Relaxed structures: amorphous SiO2/HfO2 with an oxide layer of 50% Be and 50% Sc

Each slab has the added oxide between SiO2 below and HfO2 above. Learned potentials melted, quenched and relaxed it. DFT then relaxed only its middle, for up to 12 steps.

A slab (Be4Hf24O106Sc4Si24), relaxed in r2SCAN:
162
Lattice="10.5 0 0 0 10.5 0 0 0 28" pbc="T T F"
O 8.34 2.939 5.075
O 9.342 5.638 5.314
O 2.795 9.296 5.505
O 0.24 7.899 5.638
O 4.373 0.968 5.663
O 0.444 3.66 5.673
Si 9.357 4.074 5.761
O 2.63 5.498 5.779
O 7.881 7.636 6.035
O 5.598 9.187 6.085
O 5.832 3.13 6.203
Si 9.432 7.019 6.182
Si 4.148 9.952 6.21
O 2.979 3.093 6.28
Si 1.805 4.212 6.405
O 5.072 6.774 6.372
Si 1.552 8.604 6.378
Si 4.413 2.364 6.511
Si 7.42 2.819 6.483
Si 6.339 7.835 6.649
Si 3.541 6.37 6.827
O 8.438 3.956 7.159
O 2.469 7.542 7.242
O 0.802 9.751 7.241
O 7.462 1.465 7.416
O 9.897 6.681 7.722
O 3.784 10.035 7.803
O 1.189 4.68 7.861
O 4.423 2.023 8.099
O 3.766 5.393 8.102
O 6.7 7.83 8.227
Si 0.62 0.262 8.481
O 9.77 1.144 8.467
O 1.883 1.278 8.481
Si 3.447 0.871 8.664
Si 0.252 5.694 8.723
Si 8.202 1.289 8.871
O 7.32 5.554 9.22
O 8 2.753 9.577
O 0.926 6.909 9.606
Si 6.596 6.969 9.572
O 9.785 4.789 9.668
Si 4.107 5.421 9.71
O 0.913 9.737 9.729
O 7.706 10.499 9.701
Si 8.232 4.358 9.945
O 5.047 6.668 9.946
O 3.805 0.514 10.177
O 9.327 8.43 10.202
Si 0.426 8.293 10.305
O 2.797 5.367 10.666
O 6.96 8.028 10.735
Si 8.034 9.245 10.73
O 4.8 4.15 10.78
O 7.652 4.468 11.427
O 2.183 3.028 11.474
Si 3.307 4.17 11.681
Si 3.613 0.451 11.759
Be 6.275 3.985 11.769
O 0.905 8.208 11.847
O 1.99 0.512 12.143
O 8.149 9.843 12.207
O 4.169 9.544 12.36
O 4.352 1.664 12.456
Si 1.41 2.006 12.462
O 10.351 2.263 12.567
O 6.219 3.309 13.13
O 3.586 4.39 13.23
O 9.467 7.067 13.325
Si 0.293 7.962 13.308
Be 5.035 2.462 13.524
Be 7.543 3.156 13.864
Si 4.437 9.417 13.945
Sc 7.982 10.255 14.046
O 1.809 2.088 14.098
O 0.106 9.442 14.05
O 1.427 7.206 14.221
O 8.151 1.768 14.289
O 8.559 4.299 14.329
Sc 9.983 2.87 14.438
O 4.26 7.913 14.443
O 5.862 10.112 14.425
O 6.414 6.138 14.532
Hf 8.356 6.254 14.773
O 3.392 10.333 14.81
Hf 1.403 0.125 14.947
O 1.147 4.604 14.95
Sc 2.946 3.6 14.971
O 4.629 2.309 15.052
O 7.991 8.42 15.143
Si 1.187 6.147 15.421
O 10.484 1.308 15.717
Hf 4.993 6.615 15.669
Hf 5.343 0.799 16.119
O 10.198 6.422 16.065
O 4.338 4.772 16.166
O 2.342 6.483 16.554
O 7.26 0.184 16.665
O 1.523 9.746 16.848
O 7.883 6.32 16.886
O 2.473 3.06 16.993
Hf 7.606 8.727 17.005
O 8.683 3.003 17.075
O 9.472 9.544 17.231
O 5.741 7.639 17.267
Hf 9.29 1.097 17.374
Be 0.318 8.925 17.393
O 4.204 10.417 17.41
O 5.778 2.271 17.586
Hf 4.313 3.632 17.779
Hf 9.544 6.271 18.06
O 0.484 7.716 18.331
O 0.519 1.356 18.449
Hf 7.375 3.176 18.54
O 0.614 5.009 18.498
Hf 2.612 10.296 18.473
O 5.826 4.663 18.596
Hf 2.151 6.598 18.568
Hf 1.425 3.081 18.688
Sc 6.653 6.436 18.73
O 8.257 7.835 18.843
O 8.295 1.472 19.118
O 3.104 1.702 19.108
O 3.131 4.793 19.06
O 8.347 4.97 19.114
O 3.075 8.358 19.061
O 1.865 3.14 20.734
O 7.117 3.14 20.724
O 1.867 6.639 20.735
O 7.118 6.639 20.724
O 1.865 10.142 20.735
O 7.116 10.141 20.725
O 4.391 3.135 20.93
O 9.644 3.137 20.925
O 4.392 6.634 20.928
O 9.645 6.637 20.923
O 4.391 10.135 20.93
O 9.643 10.135 20.926
Hf 3.278 1.386 21.221
Hf 8.53 1.386 21.209
Hf 3.278 4.885 21.221
Hf 8.53 4.886 21.209
Hf 3.28 8.385 21.22
Hf 8.531 8.385 21.209
Hf 0.613 3.135 22.317
Hf 5.867 3.135 22.311
Hf 0.613 6.635 22.316
Hf 5.867 6.634 22.31
Hf 0.613 10.134 22.317
Hf 5.867 10.134 22.311
O 1.908 1.389 22.694
O 4.721 1.385 22.742
O 7.16 1.388 22.681
O 9.967 1.385 22.737
O 1.907 4.886 22.693
O 4.72 4.885 22.742
O 7.16 4.887 22.68
O 9.966 4.887 22.739
O 1.908 8.388 22.691
O 4.72 8.384 22.742
O 7.159 8.387 22.679
O 9.966 8.384 22.739

A slab (Be4Hf24O106Sc4Si24), relaxed in r2SCAN:
162
Lattice="10.5 0 0 0 10.5 0 0 0 28" pbc="T T F"
O 6.88 1.986 5.325
O 9.453 3.037 5.314
O 0.9 5.006 5.418
O 8.8 5.603 5.539
O 7.811 8.13 5.56
O 8.746 0.333 5.698
O 3.539 5.602 5.716
O 6.226 5.941 5.818
Si 8.409 1.913 5.901
Si 9.922 4.499 5.934
O 1.839 7.519 5.929
O 4.389 0.881 5.977
O 4.967 3.49 6.024
Si 5.539 1.998 6.248
Si 2.026 5.938 6.182
Si 7.684 6.596 6.161
O 10.185 8.838 6.247
O 2.057 10.131 6.229
Si 4.941 5.082 6.334
Si 8.664 9.329 6.308
Si 1.22 8.806 6.671
Si 3.386 0.126 7.019
O 8.416 2.32 7.472
O 10.035 4.465 7.563
O 3.985 9.291 7.704
O 5.978 1.661 7.793
O 1.813 5.718 7.783
O 7.998 6.759 7.776
O 8.048 9.364 7.828
O 4.933 5.23 7.938
O 3.024 1.074 8.262
O 1.264 8.725 8.293
O 1.68 3.224 8.361
Si 0.859 4.606 8.477
O 5.887 7.891 8.487
Si 7.259 2.281 8.587
Si 7.469 8.053 8.628
Si 4.512 8.521 9.006
Si 2.785 2.372 9.139
O 6.756 3.709 9.189
Si 5.239 4.31 9.213
O 4.191 3.111 9.3
O 7.79 1.277 9.761
Si 0.73 9.094 9.791
O 0.327 5.02 9.948
O 3.735 7.439 9.911
O 9.979 10.143 9.875
O 4.982 9.747 9.987
O 8.052 8.113 10.13
O 4.964 5.231 10.503
O 0.371 7.682 10.51
O 2.148 2.14 10.581
O 1.942 9.824 10.599
Si 9.006 0.697 10.674
Si 0.667 6.187 11.051
Si 3.828 6.289 11.07
O 9.845 1.935 11.284
O 2.255 5.97 11.277
O 7.476 6.056 11.624
Si 7.626 7.638 11.636
Si 5.286 9.709 11.578
O 6.257 8.449 11.916
O 8.532 0.06 12.141
O 5.724 0.642 12.119
Si 2.329 2.515 12.133
Si 2.493 9.9 12.119
O 3.885 9.134 12.21
O 10.28 5.809 12.349
O 3.386 3.651 12.377
Sc 9.508 3.677 12.443
O 7.454 3.34 12.486
O 4.36 6.187 12.613
O 2.795 0.974 12.66
Sc 6.39 4.979 12.784
O 0.953 2.817 12.909
O 8.574 7.96 12.958
O 1.327 9.389 13.088
Sc 10.454 0.942 13.201
Be 3.833 4.828 13.178
Sc 7.133 1.405 13.253
Be 8.357 9.46 13.549
O 9.139 2.106 14.06
O 4.854 4.409 14.248
Hf 9.34 6.427 14.318
O 6.996 9.858 14.285
Be 3.075 0.847 14.387
O 9.701 4.519 14.372
O 9.637 9.893 14.379
O 7.319 5.722 14.467
O 3.897 10.057 14.685
O 1.511 0.834 14.831
O 6.247 2.239 14.976
Be 9.744 3.162 15.03
O 3.533 2.188 15.139
Hf 0.8 9.329 15.117
Si 4.845 3.082 15.151
O 0.253 7.423 15.345
Hf 5.446 9.247 15.427
O 5.749 7.244 16.293
O 10.442 2.954 16.359
Hf 6.935 5.595 16.45
O 5.23 3.712 16.642
O 8.686 6.445 16.556
O 5.913 0.206 16.723
Hf 1.634 1.724 16.747
O 0.367 10.409 16.77
Hf 6.75 2.065 17.084
O 3.901 8.844 17.104
O 7.871 3.849 17.187
O 2.5 3.366 17.451
O 2.847 0.72 17.874
O 8.402 1.476 17.963
Hf 9.672 3.435 18.132
Hf 4.65 7.253 18.093
O 8.545 8.757 18.059
O 3.247 5.852 18.181
Hf 9.814 7.231 18.179
Hf 4.545 10.456 18.234
Hf 4.012 4.091 18.299
Hf 9.629 10.371 18.278
O 5.875 5.518 18.472
O 10.442 5.277 18.587
O 0.4 1.844 18.67
O 5.542 1.914 18.659
O 0.527 8.705 18.721
O 5.698 8.829 18.843
O 4.49 0.093 20.341
O 9.739 0.091 20.337
O 4.488 3.591 20.341
O 9.738 3.586 20.333
O 4.488 7.091 20.34
O 9.736 7.09 20.333
O 1.769 0.09 20.532
O 7.019 0.096 20.535
O 1.768 3.592 20.528
O 7.017 3.593 20.535
O 1.768 7.091 20.533
O 7.018 7.094 20.54
Hf 0.654 1.84 20.814
Hf 5.903 1.844 20.824
Hf 0.655 5.339 20.815
Hf 5.906 5.343 20.825
Hf 0.656 8.841 20.816
Hf 5.906 8.845 20.823
Hf 3.241 0.09 21.924
Hf 8.493 0.093 21.924
Hf 3.239 3.591 21.924
Hf 8.493 3.591 21.922
Hf 3.242 7.09 21.925
Hf 8.495 7.091 21.924
O 2.096 1.843 22.34
O 4.539 1.841 22.3
O 7.348 1.844 22.349
O 9.791 1.842 22.293
O 2.096 5.34 22.345
O 4.54 5.342 22.299
O 9.791 5.339 22.29
O 2.097 8.842 22.346
O 4.54 8.84 22.296
O 9.791 8.836 22.292
O 7.35 5.342 22.351
O 7.349 8.847 22.35

A slab (Be4Hf24O106Sc4Si24), relaxed in r2SCAN:
162
Lattice="10.5 0 0 0 10.5 0 0 0 29" pbc="T T F"
O 8.882 0.385 5.364
O 0.942 1.291 5.457
O 3.593 0.827 5.591
O 0.524 9.231 5.586
O 6.196 0.616 5.676
O 0.556 6.672 5.818
Si 10.387 0.167 5.944
O 2.601 3.229 6.099
Si 7.65 1.052 6.21
Si 2.325 1.642 6.2
O 7.774 2.646 6.157
O 9.667 4.363 6.315
O 2.803 8.039 6.323
Si 1.197 8.036 6.439
O 5.389 7.23 6.506
Si 4.857 0.524 6.574
O 7.023 5.058 6.58
Si 8.195 3.984 6.936
O 4.294 5.002 6.911
Si 0.125 5.529 6.885
Si 5.708 5.776 7.167
Si 4.173 8.086 7.183
Si 2.924 4.26 7.314
O 4.696 9.592 7.276
O 1.544 5.079 7.545
O 10.269 0.291 7.554
O 7.701 0.554 7.761
O 2.305 1.253 7.803
O 4.858 1.587 7.832
O 9.619 6.216 7.978
O 0.794 8.129 8.036
O 8.339 3.732 8.533
O 8.791 8.791 8.458
Si 8.999 10.402 8.464
Si 3.509 1.893 8.71
O 3.242 3.494 8.719
O 3.883 7.493 8.677
Si 9.894 7.629 8.715
O 5.988 5.991 8.755
Si 4.868 6.723 9.749
O 9.324 0.367 9.96
O 10.341 3.285 10.036
O 3.607 1.142 10.116
Si 8.734 3.697 10.087
O 10.022 7.468 10.279
O 4.128 5.557 10.556
O 7.973 2.43 10.812
O 8.531 4.938 11.047
O 5.294 7.696 11.027
Si 8.526 0.983 11.205
O 1.854 4.598 11.169
Si 0.831 3.386 11.279
Si 3.272 1.741 11.577
O 1.657 2.034 11.59
O 4.046 3.161 11.644
Si 3.402 4.636 11.626
O 7.426 10.49 11.777
Si 9.947 7.387 11.856
Be 9.297 4.98 12.447
O 0.379 8.644 12.378
O 9.578 1.009 12.505
O 10.422 6.04 12.485
O 8.415 7.74 12.492
O 10.325 3.523 12.625
Si 5.12 7.843 12.655
O 3.683 0.815 12.784
Be 7.57 6.519 13.114
O 3.499 5.148 13.151
O 5.8 9.236 13.248
O 6.039 6.716 13.441
O 3.671 8.02 13.387
Si 10.018 2.187 13.529
Hf 7.866 9.564 13.475
O 8.257 5.28 13.647
Si 0.583 8.82 13.945
Sc 4.069 10.046 14.122
O 0.762 1.832 14.499
O 8.77 2.549 14.467
O 1.938 9.587 14.493
O 9.868 9.659 14.594
Si 3.513 4.668 14.701
O 0.773 7.39 14.753
O 4.576 3.489 15.012
O 7.5 0.258 15.066
O 7.53 8.217 15.092
O 2.037 4.207 15.196
Sc 7.819 4.311 15.303
Be 7.896 1.681 15.381
O 3.966 6.084 15.439
Be 1.564 2.795 15.472
Hf 2.669 7.704 15.546
Hf 5.931 7.104 15.665
O 4.325 0.545 15.938
O 4.4 8.603 15.911
Sc 0.823 0.265 15.991
O 7.092 2.646 16.241
O 6.626 5.481 16.3
Sc 10.472 6.256 16.317
Hf 5.153 2.264 16.464
O 9.316 4.65 16.602
Hf 7.927 9.484 16.726
O 1.743 1.929 16.75
O 9.499 0.479 16.973
O 1.88 6.545 16.99
O 9.402 7.856 16.989
O 1.956 9.322 17.047
O 6.36 8.268 17.39
O 6.423 0.36 17.511
Hf 4.88 9.727 17.596
O 4.105 2.864 17.943
Hf 9.089 4.28 18.617
O 0.034 5.793 18.582
Hf 2.273 2.42 18.668
O 0.083 2.932 18.697
O 3.614 0.441 18.875
Hf 9.489 1.123 18.868
O 3.509 7.896 18.923
Hf 2.008 6.264 18.979
Hf 9.365 7.585 18.958
Hf 2.036 9.496 19.049
O 8.46 9.508 18.958
O 7.997 2.565 19.119
O 0.929 0.638 19.236
O 2.611 4.385 19.24
O 8.001 6.05 19.172
O 0.805 7.974 19.512
O 5.505 9.514 20.126
O 5.364 5.98 20.301
O 5.398 2.537 20.368
O 8.825 0.761 20.797
O 2.945 2.372 20.809
Hf 4.368 4.252 20.807
O 8.885 4.292 20.776
Hf 4.469 0.773 20.87
O 2.946 6.191 20.896
Hf 4.471 7.759 20.863
O 8.751 7.816 20.879
O 3.025 9.515 20.93
Hf 7.352 2.526 21.145
Hf 7.351 6.029 21.144
Hf 7.352 9.527 21.148
O 6.462 0.776 21.77
O 0.437 2.517 21.801
O 6.463 4.277 21.763
O 0.436 6.022 21.804
O 6.461 7.777 21.771
O 0.436 9.521 21.813
Hf 9.873 0.774 22.517
Hf 9.875 4.275 22.505
Hf 9.874 7.775 22.513
O 3.514 0.773 22.691
Hf 2.187 2.522 22.738
O 3.516 4.277 22.689
Hf 2.188 6.023 22.739
O 3.518 7.775 22.701
Hf 2.189 9.52 22.743
O 8.659 2.524 22.864
O 8.658 6.019 22.86
O 8.657 9.521 22.87
O 1.148 0.775 23.586
O 1.149 4.27 23.577
O 1.147 7.769 23.585

A slab (Be4Hf24O106Sc4Si24), relaxed in r2SCAN:
162
Lattice="10.5 0 0 0 10.5 0 0 0 28" pbc="T T F"
O 8.595 2.858 5.166
O 0.786 3.398 5.342
O 10.207 0.818 5.43
O 5.875 2.416 5.487
O 2.65 5.409 5.504
O 3.262 2.797 5.641
O 3.583 8.041 5.714
O 1.741 9.798 5.706
Si 10.053 2.413 5.768
O 4.184 0.282 5.926
Si 2.167 3.931 6.045
Si 7.246 3.088 6.067
O 9.866 8.601 6.124
Si 4.482 1.883 6.171
Si 0.245 10.005 6.24
O 7.181 4.684 6.349
O 5.073 6.066 6.278
Si 3.532 6.531 6.318
O 7.477 7.368 6.316
Si 3.209 9.513 6.301
Si 6.567 6.095 6.852
Si 8.673 8.107 7.148
O 10.048 2.59 7.378
O 7.49 2.323 7.476
O 2.063 4.099 7.68
O 4.572 2.184 7.76
O 2.935 6.519 7.838
O 0.291 10.341 7.83
O 3.147 9.309 7.904
O 8.343 9.506 7.943
Si 8.811 2.454 8.398
O 8.938 7.068 8.417
O 6.499 6.269 8.473
Si 2.335 5.307 8.75
Si 9.527 10.202 8.84
Be 10.127 6.399 8.943
Si 4.596 1.421 9.182
O 9.041 1.164 9.299
O 0.899 5.81 9.311
O 8.608 3.7 9.372
Si 3.306 9.988 9.364
O 4.933 10.292 9.369
O 2.985 1.113 9.486
O 3.376 4.932 9.943
Si 6.61 6.53 10.084
O 5.618 2.134 10.187
O 9.745 9.495 10.269
O 2.553 9.274 10.634
O 5.153 6.971 10.661
O 7.635 7.608 10.717
O 7.054 5.129 10.829
Si 8.13 3.951 10.905
O 7.378 0.176 11.162
Si 6.455 1.51 11.462
Si 3.093 5.179 11.522
Si 8.875 10.165 11.487
O 9.55 4.28 11.599
O 7.506 2.717 11.743
O 1.807 4.234 11.759
O 2.608 6.712 11.938
O 9.761 0.9 12.021
Be 7.676 8.027 12.136
Si 2.294 9.507 12.238
Sc 4.61 7.36 12.424
Si 0.364 4.175 12.488
O 1.819 0.524 12.609
O 5.437 1.113 12.606
O 4.248 5.085 12.697
O 8.794 9.041 12.662
O 3.789 9.368 12.943
Si 0.427 1.193 13.053
O 1.247 8.581 13.102
O 0.558 2.752 13.24
O 6.516 7.819 13.204
Be 4.78 0.102 13.443
O 0.259 5.397 13.509
Hf 1.773 6.553 13.883
O 10.377 0.607 14.539
O 3.7 7.143 14.481
Sc 9.938 8.726 14.472
O 8.702 7.269 14.61
Si 7.158 7.694 14.722
Sc 4.467 5.138 14.834
O 4.906 10.441 14.967
O 7.843 1.242 15.06
O 2.329 4.849 15.211
O 5.547 3.648 15.325
O 0.845 7.49 15.344
Si 9.336 1.675 15.424
O 9.901 3.164 15.442
O 6.207 6.575 15.446
Sc 3.691 8.938 15.41
O 7.167 9.065 15.6
Hf 6.46 0.453 16.288
Hf 1.055 3.853 16.397
O 2.232 9.264 16.816
O 9.698 1.243 16.949
O 10.285 5.425 17.005
O 4.796 8.573 17.047
O 9.93 9.004 16.951
O 4.791 1.648 17.11
O 1.84 1.887 17.111
O 4.514 5.379 17.058
Hf 5.733 3.537 17.227
O 7.243 2.269 17.436
Hf 0.529 7.293 17.36
Hf 0.828 0.133 17.537
Hf 6.048 6.912 17.458
Be 8.379 8.933 17.539
O 7.884 7.469 17.852
O 7.603 10.273 17.878
O 6.981 5.049 17.988
O 1.913 4.233 18.163
O 2.273 7.122 18.351
Hf 3.461 1.642 18.587
Hf 8.888 5.335 18.584
Hf 3.499 8.892 18.625
Hf 8.604 1.504 18.676
Hf 3.341 5.384 18.7
O 2.206 0.023 18.983
O 4.495 3.508 19.029
O 9.505 3.453 18.982
O 4.671 0.02 19.122
O 10.093 0.201 19.143
O 10.099 6.888 19.117
O 4.764 7.061 19.127
O 3.486 1.771 20.764
O 8.736 1.777 20.758
O 3.482 5.274 20.761
O 8.731 5.276 20.759
O 3.484 8.775 20.764
O 8.734 8.768 20.761
O 0.761 1.77 20.96
O 6.013 1.771 20.95
O 0.759 5.271 20.964
O 6.009 5.271 20.951
O 0.761 8.765 20.962
O 6.011 8.772 20.952
Hf 4.895 0.021 21.245
Hf 10.148 0.018 21.244
Hf 4.896 3.52 21.242
Hf 10.147 3.52 21.245
Hf 4.895 7.021 21.241
Hf 10.145 7.018 21.251
Hf 2.232 1.768 22.349
Hf 7.483 1.771 22.341
Hf 2.233 5.269 22.35
Hf 7.479 5.27 22.343
Hf 7.48 8.77 22.343
Hf 2.233 8.767 22.351
O 3.526 0.023 22.721
O 8.774 0.024 22.711
O 3.526 3.52 22.715
O 8.774 3.523 22.714
O 3.529 7.021 22.718
O 8.774 7.02 22.723
O 1.084 0.017 22.774
O 6.334 0.021 22.769
O 1.084 3.519 22.776
O 6.332 3.521 22.768
O 1.086 7.018 22.782
O 6.333 7.021 22.767

A slab (Be4Hf24O106Sc4Si24), relaxed in r2SCAN:
162
Lattice="10.5 0 0 0 10.5 0 0 0 28" pbc="T T F"
O 2.804 2.815 5.206
O 8.186 3.61 5.187
O 4.209 0.537 5.417
O 5.684 2.677 5.353
O 9.304 6.249 5.443
O 0.268 4.088 5.527
O 7.726 0.898 5.571
O 0.856 7.983 5.628
Si 4.201 2.12 5.779
O 6.186 9.282 5.849
Si 7.235 2.443 5.862
Si 9.264 4.665 5.86
O 3.549 8.567 5.936
O 8.827 8.846 5.87
Si 1.425 3.113 6.097
Si 9.853 7.605 6.18
Si 4.667 9.713 6.237
Si 7.643 9.903 6.262
O 0.707 1.694 6.491
Si 2.077 8.446 6.612
O 1.689 9.894 7.216
O 4.124 2.274 7.385
O 8.797 4.752 7.415
O 7.365 2.613 7.484
O 1.978 3.761 7.483
Si 0.971 0.713 7.774
O 2.145 7.383 7.845
O 10.065 7.369 7.806
O 4.688 10.034 7.826
O 7.71 10.076 7.873
Si 2.926 2.761 8.351
Si 7.881 3.848 8.402
O 10.11 0.345 8.537
O 6.622 5.039 8.483
O 1.993 1.491 8.781
Si 0.854 7.152 8.809
O 5.07 7.414 8.886
Si 8.691 10.433 9.121
Si 4.867 9.048 9.156
O 0.914 5.613 9.439
Si 6.035 6.163 9.487
O 3.634 3.417 9.626
O 8.067 3.603 9.941
O 8.706 9.072 9.961
O 6.172 9.467 10.019
O 0.832 8.109 10.123
O 8.474 1.137 10.197
O 10.493 3.098 10.179
O 3.654 9.483 10.151
O 7.223 6.986 10.252
Si 7.349 8.54 10.647
Si 9.053 2.565 10.711
Si 0.62 4.57 10.675
O 5.289 5.335 10.666
Si 3.257 3.062 11.149
O 3.238 1.463 11.262
O 1.948 3.959 11.461
Si 3.251 10.354 11.466
O 10.151 5.254 11.724
Si 0.79 8.615 11.666
O 1.704 9.967 11.763
Si 5.376 4.929 12.223
O 7.267 8.845 12.24
O 9.816 8.947 12.248
O 8.796 2.794 12.287
O 4.357 3.533 12.307
Be 7.262 2.777 12.627
O 6.789 4.271 12.715
O 6.562 1.473 12.822
O 1.436 7.594 12.775
O 4.233 10.027 12.756
O 4.731 6.115 13.05
Sc 8.897 4.995 13.183
O 8.24 6.808 13.325
Si 8.691 8.351 13.348
Hf 6.223 10.302 13.546
Be 3.636 3.135 13.801
O 2.963 1.8 14.156
O 2.856 4.337 14.284
O 8.108 9.653 14.3
Si 1.064 7.848 14.365
Sc 1.264 3.051 14.607
O 9.956 8.071 14.568
O 10.18 4.447 14.691
Sc 3.293 10.35 14.714
Hf 3.741 6.138 14.781
O 1.504 9.38 14.8
O 4.397 8.24 15.146
O 5.311 0.485 15.227
O 1.73 6.698 15.226
Sc 9.983 10.113 15.262
O 0.268 1.383 15.396
O 5.185 5.08 15.56
O 1.506 3.309 16.525
Hf 10.16 4.844 16.7
O 8.13 4.836 16.842
Be 0.418 2.03 16.869
O 3.441 10.161 16.857
O 3.593 6.543 17.057
Hf 4.768 8.336 17.111
O 9.39 9.709 17.083
Hf 5.048 1.148 17.196
O 9.696 2.928 17.249
O 4.229 3.054 17.215
O 9.706 6.815 17.257
Hf 5.119 5.038 17.5
O 6.882 1.679 17.629
O 6.17 6.962 17.601
Be 9.973 8.285 17.813
O 6.046 9.8 17.78
O 1.293 1.353 18.099
O 1.236 5.005 18.238
Hf 2.495 3.177 18.321
O 1.072 8.44 18.282
Hf 8.079 3.174 18.405
Hf 7.981 6.325 18.357
Hf 7.954 10.227 18.435
Hf 2.203 6.679 18.546
Hf 2.26 10.164 18.536
O 6.577 4.607 18.744
O 3.78 1.209 18.935
O 3.641 8.393 18.904
O 3.652 4.875 18.986
O 8.762 8.331 18.98
O 8.934 1.309 19.066
O 9.192 4.833 19.08
O 2.537 3.073 20.605
O 7.788 3.081 20.608
O 2.543 6.579 20.604
O 7.791 6.577 20.61
O 2.541 10.084 20.609
O 7.792 10.077 20.609
O 5.066 3.076 20.802
O 10.316 3.078 20.805
O 5.069 6.579 20.806
O 10.318 6.576 20.799
O 5.07 10.078 20.8
O 10.318 10.077 20.807
Hf 3.951 1.326 21.093
Hf 9.204 1.327 21.093
Hf 3.955 4.827 21.088
Hf 9.202 4.827 21.093
Hf 3.956 8.329 21.09
Hf 9.204 8.326 21.093
Hf 1.289 3.076 22.192
Hf 6.537 3.076 22.193
Hf 1.29 6.575 22.188
Hf 6.541 6.576 22.196
Hf 1.29 10.077 22.194
Hf 6.539 10.077 22.192
O 0.141 1.328 22.62
O 2.583 1.329 22.568
O 5.39 1.326 22.619
O 7.831 1.329 22.564
O 0.143 4.83 22.618
O 2.584 4.826 22.558
O 5.392 4.827 22.617
O 7.833 4.829 22.568
O 0.143 8.324 22.619
O 2.584 8.329 22.56
O 5.393 8.331 22.62
O 7.834 8.327 22.566

A slab (Be4Hf24O106Sc4Si24), relaxed in r2SCAN:
162
Lattice="10.5 0 0 0 10.5 0 0 0 28" pbc="T T F"
O 7.322 1.73 5.262
O 6.641 9.567 5.342
O 9.236 10.458 5.37
O 7.495 7.1 5.528
O 0.609 8.67 5.487
O 7.77 4.581 5.58
O 1.306 0.767 5.73
Si 7.697 0.242 5.814
O 10.034 6.24 5.793
O 4.83 7.526 5.929
O 2.22 6.694 5.987
Si 0.179 10.134 6.025
Si 6.352 8.117 6.074
O 3.028 2.708 6.201
Si 7.357 3.101 6.168
Si 8.454 5.959 6.17
O 4.219 4.967 6.29
Si 0.727 7.261 6.287
Si 3.73 6.478 6.554
O 5.844 3.1 6.786
Si 1.938 1.7 6.902
Si 4.263 3.494 6.957
O 8.655 2.882 7.097
O 7.672 0.173 7.448
O 0.671 2.4 7.703
O 6.643 8.289 7.657
O 0.143 10.117 7.655
O 8.443 6.073 7.803
O 0.541 7.594 7.888
O 2.887 0.908 7.989
O 3.634 6.554 8.152
Si 9.725 2.888 8.284
O 3.903 3.24 8.549
Si 7.491 9.409 8.457
Si 0.024 8.908 8.736
O 10.012 4.357 8.919
O 8.912 8.773 8.908
O 4.641 8.717 9.116
Si 3.524 1.761 9.234
Si 9.108 5.634 9.214
Si 4.313 7.159 9.466
O 8.844 2.337 9.608
O 4.817 0.85 9.658
O 5.548 6.104 9.765
O 6.857 9.845 9.863
O 0.761 9.393 10.04
O 9.977 6.625 10.134
Si 5.267 9.872 10.07
O 7.949 5.002 10.276
O 2.59 1.78 10.521
O 6.359 3.363 10.471
Si 7.997 3.211 10.702
Si 6.183 4.998 10.772
O 3.359 7.357 10.77
Si 0.855 9.386 11.649
O 4.912 9.374 11.578
Be 3.07 0.973 11.701
Si 10.224 6.646 11.759
Si 3.577 8.497 11.929
O 2.464 9.812 11.882
O 0.787 7.831 12.075
O 8.46 3.11 12.206
O 5.704 5.263 12.232
O 0.409 5.274 12.291
O 8.839 6.874 12.482
O 10.338 10.285 12.451
O 4.167 1.455 12.599
O 3.494 7.787 13.309
O 6.064 3.005 13.738
Be 5.762 4.739 13.739
Si 5.18 1.655 13.804
O 1.237 3.254 13.776
Si 0.559 4.721 13.8
O 7.418 8.789 13.882
Sc 9.142 10.1 13.991
O 6.214 0.484 14.223
Sc 8.047 3.404 14.197
Sc 8.205 6.879 14.296
O 7.122 5.214 14.402
Hf 3.008 3.588 14.658
O 4.43 4.927 14.727
O 9.683 4.915 14.675
O 1.735 5.5 14.651
Be 3.961 7.763 14.688
O 9.049 1.489 14.88
O 9.8 8.483 14.91
O 4.093 1.855 15.034
Si 6.495 9.567 14.966
O 5.123 8.705 15.162
Be 1.706 6.729 15.558
O 3.024 7.441 15.939
O 7.648 9.725 16.197
O 8.259 3.492 16.544
O 2.92 3.418 16.604
O 8.362 6.809 16.569
O 0.537 6.815 16.654
Hf 9.556 1.793 16.797
O 0.304 3.415 16.787
O 2.943 10.425 16.836
O 10.496 10.424 16.845
O 5.436 -0.001 16.89
O 5.511 3.32 16.883
Hf 9.532 8.554 16.897
Sc 4.495 5.119 16.952
Hf 9.52 5.094 16.967
O 5.436 6.914 16.991
Hf 4.226 1.654 17.149
Hf 4.26 8.77 17.136
O 8.056 1.495 18.123
O 2.838 5.302 18.219
Hf 6.916 3.372 18.257
Hf 1.658 3.459 18.298
Hf 6.941 6.844 18.286
Hf 6.906 10.321 18.276
Hf 1.534 10.442 18.27
Hf 1.671 6.91 18.391
O 8.087 8.627 18.433
O 8.118 5.12 18.453
O 2.8 8.551 18.522
O 2.784 1.747 18.561
O 0.295 1.693 18.711
O 0.279 5.171 18.722
O 0.276 8.6 18.675
O 5.578 1.639 18.792
O 5.628 5.087 18.758
O 5.542 8.705 18.769
O 1.447 3.392 20.413
O 6.695 3.397 20.406
O 1.448 6.898 20.412
O 6.696 6.893 20.404
O 1.448 10.394 20.416
O 6.697 10.394 20.406
O 4.166 3.395 20.598
O 9.421 3.396 20.605
O 4.17 6.895 20.605
O 9.419 6.898 20.6
O 4.169 10.398 20.599
O 9.422 10.395 20.606
Hf 0.037 1.646 20.897
Hf 5.286 1.647 20.885
Hf 0.033 5.148 20.891
Hf 5.283 5.144 20.887
Hf 0.038 8.645 20.896
Hf 5.286 8.647 20.885
Hf 2.699 3.393 21.995
Hf 7.947 3.395 21.992
Hf 2.699 6.895 21.996
Hf 7.947 6.894 21.991
Hf 2.704 10.394 21.997
Hf 7.949 10.393 21.992
O 1.405 1.646 22.373
O 3.849 1.645 22.414
O 6.653 1.648 22.359
O 9.094 1.645 22.418
O 1.402 5.149 22.364
O 3.844 5.141 22.416
O 6.649 5.146 22.363
O 9.092 5.148 22.415
O 1.407 8.644 22.371
O 3.85 8.648 22.415
O 6.654 8.646 22.36
O 9.096 8.643 22.419
